Relaxed crystal structures

Co2BC (Amm2), relaxed in r2SCAN:
{"group": "Amm2", "cell": {"a": 2.753, "b": 3.172, "c": 7.13}, "sites": [["Co", "2a", 0, 0, 0.147], ["B", "2a", 0, 0, 0.4394], ["Co", "2b", 0.5, 0, 0.8408], ["C", "2b", 0.5, 0, 0.5632]]}
